Relaxed point defects in KN8Hf8C2 (P2/m)

Each is one defect in a periodic cell, named by the atoms that it adds and removes. Nearby atoms may have rearranged, and its site needn't be the most stable one. Unless it was free, the lattice is the bulk crystal's, which may come from another functional.

One interstitial He atom (C4HeHf16K2N16), relaxed in r2SCAN with the lattice free:
39
Lattice="7.3195 6.5057 -14.6492 3.9063 -6.5057 14.612 -1.7066 -9.7585 14.6306" pbc="T T T"
Hf 6.442 4.879 -11.441
Hf 5.526 3.253 -8.652
C 3.66 3.253 -7.325
N 8.352 1.626 -4.731
N 7.402 0 -2.361
K 0 0 0
K 5.613 0 -0.019
N 3.824 -3.253 2.324
N 0.98 -1.626 2.29
N 6.592 -1.626 2.275
Hf 1.941 -3.253 3.14
Hf 7.553 -3.253 3.121
Hf 4.734 -1.626 3.188
N 2.874 -4.879 4.694
N 0.079 -3.253 4.715
N 5.692 -3.253 4.696
Hf 1.017 -4.879 5.978
Hf 6.63 -4.879 5.959
Hf 3.82 -3.253 5.978
C -0.853 -4.879 7.315
C 4.76 -4.879 7.297
C 1.953 -3.253 7.306
Hf 5.7 -6.506 8.615
Hf 2.889 -4.879 8.634
Hf 8.502 -4.879 8.615
N 3.827 -6.505 9.897
N 9.44 -6.506 9.879
N 6.645 -4.879 9.9
Hf 4.785 -8.132 11.405
Hf 1.966 -6.505 11.473
Hf 7.579 -6.506 11.454
N 2.927 -8.132 12.318
N 8.539 -8.132 12.303
N 5.695 -6.505 12.27
He 1.1 -8.132 14.621
N 2.117 -9.758 16.954
N 1.167 -11.385 19.324
Hf 3.993 -13.011 23.246
Hf 3.078 -14.638 26.035
